Relaxed crystal structures

SrPd2Al3 (P6/mmm), relaxed in r2SCAN:
{"group": "P6/mmm", "cell": {"a": 5.576, "c": 4.194}, "sites": [["Sr", "1a", 0, 0, 0], ["Pd", "2c", "1/3", "2/3", 0], ["Al", "3g", 0.5, 0, 0.5]]}

SrPd2H2 (P6/mmm), relaxed in r2SCAN:
{"group": "P6/mmm", "cell": {"a": 4.819, "c": 3.53}, "sites": [["Sr", "1a", 0, 0, 0], ["Pd", "2d", "1/3", "2/3", 0.5], ["H", "2c", "1/3", "2/3", 0]]}

SrPdH (P4/mmm), relaxed in r2SCAN:
{"group": "P4/mmm", "cell": {"a": 3.789, "c": 3.7}, "sites": [["Sr", "1d", 0.5, 0.5, 0.5], ["Pd", "1a", 0, 0, 0], ["H", "1b", 0, 0, 0.5]]}

Sr2PdH3 (Immm), relaxed in r2SCAN:
{"group": "Immm", "cell": {"a": 3.869, "b": 3.925, "c": 13.342}, "sites": [["Sr", "4i", 0, 0, 0.359], ["Pd", "2a", 0, 0, 0], ["H", "2b", 0, 0.5, 0.5], ["H", "4j", 0.5, 0, 0.2493]]}

NaSrPdH3 (Imm2), relaxed in r2SCAN:
{"group": "Imm2", "cell": {"a": 3.79, "b": 3.739, "c": 12.462}, "sites": [["Pd", "2a", 0, 0, 0], ["Sr", "2a", 0, 0, 0.6438], ["Na", "2a", 0, 0, 0.3745], ["H", "2a", 0, 0, 0.1442], ["H", "2a", 0, 0, 0.8581], ["H", "2b", 0, 0.5, 0.5033]]}

SrPd3H2 (R-3m), relaxed in r2SCAN:
{"group": "R-3m", "cell": {"a": 6.07, "c": 8.015}, "sites": [["Sr", "3a", 0, 0, 0], ["Pd", "9e", 0.5, 0, 0], ["H", "6c", 0, 0, 0.3173]]}

SrCaPd2H2 (P4mm), relaxed in r2SCAN:
{"group": "P4mm", "cell": {"a": 3.685, "c": 7.301}, "sites": [["Pd", "1a", 0, 0, 0], ["Sr", "1b", 0.5, 0.5, 0.2805], ["Pd", "1a", 0, 0, 0.5471], ["Ca", "1b", 0.5, 0.5, 0.7666], ["H", "2c", 0.5, 0, 1.0058]]}

SrPd2H3 (Immm), relaxed in r2SCAN:
{"group": "Immm", "cell": {"a": 3.698, "b": 3.821, "c": 10.05}, "sites": [["Sr", "2a", 0, 0, 0], ["Pd", "4i", 0, 0, 0.3118], ["H", "2c", 0.5, 0.5, 0], ["H", "4j", 0.5, 0, 0.2923]]}

SrPd2H3 (Immm), no spin, relaxed in r2SCAN:
{"group": "Immm", "cell": {"a": 3.736, "b": 3.773, "c": 10.077}, "sites": [["Sr", "2a", 0, 0, 0], ["Pd", "4i", 0, 0, 0.3089], ["H", "2c", 0.5, 0.5, 0], ["H", "4j", 0.5, 0, 0.2727]]}

SrPd2H3 (I4/mmm), relaxed in PBEsol:
{"group": "I4/mmm", "cell": {"a": 3.731, "c": 9.957}, "sites": [["Sr", "2a", 0, 0, 0], ["Pd", "4e", 0, 0, 0.309], ["H", "2b", 0, 0, 0.5], ["H", "4d", 0, 0.5, 0.25]]}

SrPdPtH3 (I4mm), relaxed in PBEsol:
{"group": "I4mm", "cell": {"a": 3.735, "c": 9.994}, "sites": [["Sr", "2a", 0, 0, 0], ["Pd", "2a", 0, 0, 0.3118], ["Pt", "2a", 0, 0, 0.6897], ["H", "2a", 0, 0, 0.4991], ["H", "4b", 0, 0.5, 0.2116]]}

SrRhPdH3 (I4mm), relaxed in PBEsol:
{"group": "I4mm", "cell": {"a": 3.702, "c": 9.823}, "sites": [["Sr", "2a", 0, 0, 0], ["Pd", "2a", 0, 0, 0.3145], ["Rh", "2a", 0, 0, 0.6886], ["H", "2a", 0, 0, 0.5038], ["H", "4b", 0, 0.5, 0.2066]]}

SrPdPtH3 (I4mm), relaxed in r2SCAN:
{"group": "I4mm", "cell": {"a": 3.741, "c": 10.18}, "sites": [["Sr", "2a", 0, 0, 0], ["Pd", "2a", 0, 0, 0.3172], ["Pt", "2a", 0, 0, 0.6904], ["H", "2a", 0, 0, 0.4966], ["H", "4b", 0, 0.5, 0.2021]]}

SrPd2H2 (I-4m2), relaxed in PBEsol:
{"group": "I-4m2", "cell": {"a": 3.669, "c": 9.953}, "sites": [["Sr", "2a", 0, 0, 0], ["Pd", "4e", 0, 0, 0.313], ["H", "2b", 0, 0, 0.5], ["H", "2c", 0, 0.5, 0.25]]}

SrPdO2 (P4/mmm), relaxed in PBEsol:
{"group": "P4/mmm", "cell": {"a": 4.025, "c": 3.403}, "sites": [["Sr", "1d", 0.5, 0.5, 0.5], ["Pd", "1a", 0, 0, 0], ["O", "2f", 0, 0.5, 0]]}
